Relaxed surfaces of AlGeLaBaO6 (F-43m)

Miller indices refer to the conventional cell with roughly a = 7.7 Å. A slab's termination, or an adsorbate's site, needn't be the most stable one. Unless it was free, the lattice is the bulk crystal's, which may come from another functional.

A (211) slab (7 Al, 7 Ba, 7 Ge, 7 La and 42 O atoms), relaxed in r2SCAN with the first 26 atoms held:
70
Lattice="5.4507 0 0 0 13.3515 0 0 0 26.8225" pbc="T T F"
La 0 1.113 11.838
O 2.725 1.118 11.83
Al 0 4.451 11.838
Ba 0 7.788 11.838
O 2.725 7.783 11.846
Ge 0 11.126 11.838
O 1.37 5.569 12.629
O 4.081 5.569 12.629
O 1.356 12.233 12.62
O 4.095 12.233 12.62
Al 2.725 0 13.411
O 0 3.332 13.419
Ba 2.725 3.338 13.411
Ge 2.725 6.676 13.411
O 0 10.019 13.403
La 2.725 10.014 13.411
O 1.356 1.118 14.202
O 4.095 1.118 14.202
O 1.37 7.783 14.194
O 4.081 7.783 14.194
Ge 0 2.225 14.985
La 0 5.563 14.985
O 2.725 5.569 14.977
Al 0 8.901 14.985
Ba 0 12.239 14.985
O 2.725 12.233 14.993
O 5.436 5.867 7.469
O 5.397 12.266 7.76
Ba 0.002 3.432 8.326
La 5.24 10.213 8.646
O 3.011 10.02 8.735
O 2.704 3.569 8.88
Ge 5.416 6.767 8.886
Al 5.429 0.112 8.97
O 1.229 7.921 9.324
O 1.332 1.152 9.434
O 4.104 1.181 9.455
O 3.928 7.543 9.461
Al 2.694 8.905 10.135
Ba 2.695 12.232 10.142
Ge 2.71 2.274 10.193
O 0.107 5.499 10.212
O 5.427 12.29 10.35
La 2.729 5.419 10.377
O 4.094 3.369 11.05
O 1.368 10.056 11.018
O 1.317 3.287 11.071
O 4.129 10.021 11.075
O 1.311 3.391 15.737
O 4.116 3.342 15.751
O 1.356 9.986 15.845
O 4.124 10.007 15.771
La 2.734 1.274 16.54
O 5.432 7.749 16.494
O 0.056 1.178 16.576
Ba 2.704 7.793 16.639
Al 2.717 4.343 16.665
Ge 2.7 11.172 16.651
O 4.094 5.533 17.419
O 1.342 5.553 17.435
O 4.026 12.338 17.368
O 1.285 12.136 17.454
O 2.712 3.036 17.937
Ge 5.433 6.566 17.897
Al 5.44 13.279 17.9
La 5.282 9.97 18.025
O 2.944 10.022 18.064
Ba 0.006 3.136 18.674
O 5.41 7.76 19.116
O 5.448 0.847 19.29

A (110) slab (4 Al, 4 Ba, 4 Ge, 4 La and 24 O atoms), relaxed in r2SCAN:
40
Lattice="5.4507 0 0 0 7.7085 0 0 0 26.7154" pbc="T T F"
O 3.985 3.708 8.074
O 1.536 0.244 8.238
Ba 2.671 5.792 8.859
La 2.695 1.89 9.201
O 5.249 1.853 9.32
Ge 5.184 3.828 9.343
O 5.389 5.832 9.282
Al 0.18 0.018 9.401
O 1.366 3.799 10.15
O 3.923 7.678 10.46
O 4.126 3.961 10.827
O 1.233 7.624 10.885
La 0.007 5.774 11.948
O 2.709 1.933 11.951
Ba 5.446 1.937 12
O 2.672 5.767 11.978
Ge 2.74 7.68 11.956
Al 2.764 3.866 12.076
O 1.238 3.924 13.177
O 4.181 7.636 13.188
O 1.487 0.07 13.538
O 3.995 3.782 13.528
Al 5.412 0.012 14.64
O 0.053 1.913 14.738
Ba 2.73 5.792 14.715
La 2.718 1.92 14.767
Ge 5.436 3.826 14.76
O 0.016 5.788 14.764
O 1.492 3.769 15.83
O 4.05 0.107 15.888
O 4.254 3.823 16.256
O 1.36 7.654 16.565
Al 2.545 3.872 17.315
O 2.787 1.978 17.433
O 2.927 5.708 17.395
Ge 2.992 7.683 17.373
La 0.031 5.744 17.514
Ba 0.054 1.938 17.856
O 1.189 4.098 18.478
O 4.191 7.563 18.642

A (211) slab (7 Al, 7 Ba, 7 Ge, 7 La and 42 O atoms), relaxed in r2SCAN with the first 30 atoms held:
70
Lattice="5.4507 0 0 0 13.3515 0 0 0 26.0397" pbc="T T F"
O 0 5.569 11.047
Ge 2.725 2.225 11.055
La 2.725 5.563 11.055
Al 2.725 8.901 11.055
O 0 12.233 11.063
Ba 2.725 12.239 11.055
O 1.37 3.332 11.838
O 4.081 3.332 11.838
O 1.356 10.019 11.846
O 4.095 10.019 11.846
La 0 1.113 12.629
O 2.725 1.118 12.62
Al 0 4.451 12.629
Ba 0 7.788 12.629
O 2.725 7.783 12.637
Ge 0 11.126 12.629
O 1.37 5.569 13.419
O 4.081 5.569 13.419
O 1.356 12.233 13.411
O 4.095 12.233 13.411
Al 2.725 0 14.202
O 0 3.332 14.21
Ba 2.725 3.338 14.202
Ge 2.725 6.676 14.202
O 0 10.019 14.194
La 2.725 10.014 14.202
O 1.356 1.118 14.993
O 4.095 1.118 14.993
O 1.37 7.783 14.985
O 4.081 7.783 14.985
Ba 2.725 7.837 7.739
O 0 1.164 7.945
Ge 2.725 11.161 7.92
La 2.725 1.038 8.109
Al 2.725 4.63 8.094
O 0 8.065 8.097
O 1.39 12.245 8.616
O 4.06 12.245 8.616
O 1.384 5.641 8.678
O 4.066 5.641 8.678
O 2.725 3.288 9.312
Al 0 13.338 9.328
Ba 0 3.339 9.379
Ge 0 6.755 9.437
O 2.725 9.948 9.391
La 0 9.932 9.669
O 1.413 1.139 10.206
O 4.037 1.139 10.206
O 1.398 7.789 10.251
O 4.053 7.789 10.251
O 2.725 12.219 15.661
O 2.725 5.647 15.796
Ge 0 2.277 15.881
La 0 5.751 15.91
Al 0 8.862 15.902
Ba 0 12.263 15.94
O 1.442 9.977 16.541
O 4.009 9.977 16.541
O 1.381 3.358 16.586
O 4.069 3.358 16.586
Al 2.725 4.391 17.102
Ge 2.725 11.127 17.139
O 0 7.575 17.192
La 2.725 0.977 17.296
O 0 1.17 17.288
Ba 2.725 7.762 17.76
O 1.669 12.238 18.135
O 3.782 12.238 18.135
O 1.967 5.346 18.446
O 3.484 5.346 18.446

A (210) slab (6 Al, 6 Ba, 6 Ge, 6 La and 36 O atoms), relaxed in r2SCAN with the first 30 atoms held:
60
Lattice="7.7085 0 0 -3.8542 8.6184 0 0 0 26.9907" pbc="T T F"
O 0 0.866 11.33
O 3.854 0.857 11.347
O -1.937 5.171 11.339
Al 0 5.171 11.339
O 1.937 5.171 11.339
Ge 3.854 5.171 11.339
Ba 1.927 2.586 12.2
La 5.781 2.586 12.2
O 0 6.903 12.205
O 3.854 6.886 12.196
Al 0 0 13.062
O 1.937 0 13.062
Ge 3.854 0 13.062
O 5.772 0 13.062
O 0 4.305 13.071
O 3.854 4.314 13.053
O 0 1.732 13.928
O 3.854 1.715 13.92
Ba -1.927 6.033 13.924
La 1.927 6.033 13.924
Ge 0 3.447 14.786
O 1.917 3.447 14.786
Al 3.854 3.447 14.786
O 5.791 3.447 14.786
O 0 7.761 14.777
O 3.854 7.752 14.795
La 1.927 0.862 15.648
Ba 5.781 0.862 15.648
O 0 5.162 15.643
O 3.854 5.18 15.652
O 0.077 2.934 7.953
Ba -1.896 4.532 8.645
O 0.141 0.13 8.859
La 1.773 4.148 8.99
O 2.4 1.778 9.156
Ge -0.241 1.773 9.286
O 5.607 1.745 9.367
O 0.097 5.798 9.535
O 3.845 5.966 9.646
Al 3.934 1.847 9.887
Ba 1.903 7.693 10.306
O -0.063 3.293 10.462
O 3.928 3.503 10.455
La -2.249 7.885 10.507
O 0.117 2.478 16.354
O 1.86 6.81 16.448
Al -0.002 6.987 16.37
O 3.794 2.556 16.49
O -1.842 6.944 16.531
Ge 3.889 6.903 16.682
O -0.015 0.075 17.356
O 0.03 8.593 17.387
La 5.597 4.26 17.612
Ba 1.886 4.453 17.712
Al 0.196 1.745 18.018
Ge 3.647 1.565 18.073
O 3.994 5.881 18.154
O 1.928 1.718 18.264
O -0.414 3.194 18.746
O 4.6 2.55 19.044

A (221) slab (8 Al, 8 Ba, 8 Ge, 8 La and 48 O atoms), relaxed in r2SCAN with the first 30 atoms held:
80
Lattice="5.4507 0 0 0 16.3522 0 0 0 25.4455" pbc="T T F"
Ge 2.725 0.908 11.115
O 1.356 4.999 11.122
O 4.095 4.999 11.122
Al 0 9.085 11.115
O 1.356 13.17 11.109
O 4.095 13.17 11.109
O 0 7.258 11.761
Ba 2.725 7.268 11.758
La 0 15.444 11.758
O 2.725 15.453 11.754
O 1.37 1.36 12.393
O 4.081 1.36 12.393
Ge 0 5.451 12.4
O 1.37 9.541 12.406
O 4.081 9.541 12.406
Al 2.725 13.627 12.4
O 0 3.643 13.039
La 2.725 3.634 13.042
Ba 0 11.81 13.042
O 2.725 11.801 13.046
Al 0 1.817 13.685
O 1.356 5.903 13.678
O 4.095 5.903 13.678
Ge 2.725 9.993 13.685
O 1.356 14.083 13.691
O 4.095 14.083 13.691
Ba 2.725 0 14.327
La 0 8.176 14.327
O 2.725 8.185 14.324
O 0 16.343 14.33
O 2.734 8.857 7.221
O 0.595 0.905 7.442
Ba 0.007 10.17 7.731
La 2.474 2.14 8.053
O 1.384 4.026 8.62
O 4.026 4.129 8.628
O 1.34 12.11 8.722
O 4.079 12.13 8.687
Ge 2.736 8.134 8.757
Al 0.068 16.326 8.796
Ba 2.716 14.265 8.883
O 2.59 6.382 9.042
La 5.392 5.861 9.137
O 5.438 14.613 9.149
O 4.003 0.554 9.587
O 4.252 8.501 9.63
O 1.427 8.81 9.748
Al 2.698 4.56 9.808
Ge 5.424 12.622 9.801
O 1.383 0.467 9.898
O 2.704 2.69 10.498
Ba 5.408 2.72 10.493
O 5.369 10.827 10.515
La 2.702 11.044 10.564
O 1.368 2.364 14.819
Ge 5.345 14.505 14.837
O 4.016 2.443 14.858
Al 2.738 6.371 14.927
O 1.395 10.208 14.938
O 4.272 10.228 15.104
O 2.737 4.575 15.529
O 0.332 12.942 15.647
Ba 0.006 4.437 15.755
Ge 2.607 2.725 16.068
O 4.057 6.931 16.295
O 1.279 6.991 16.317
Al 5.148 11.384 16.277
O 4.345 14.956 16.305
O 2.926 1.063 16.799
Ba 2.6 9.472 17.204
O 3.723 11.758 17.255
La 2.126 13.153 17.291
Ge 5.374 7.241 17.364
O 1.67 3.124 17.541
O 0.919 11.213 17.537
Al 3.894 16.09 17.528
O 2.505 15.387 18.375
O 4.978 0.527 18.615
La 1.554 1.119 18.785
O 5.324 8.095 18.766
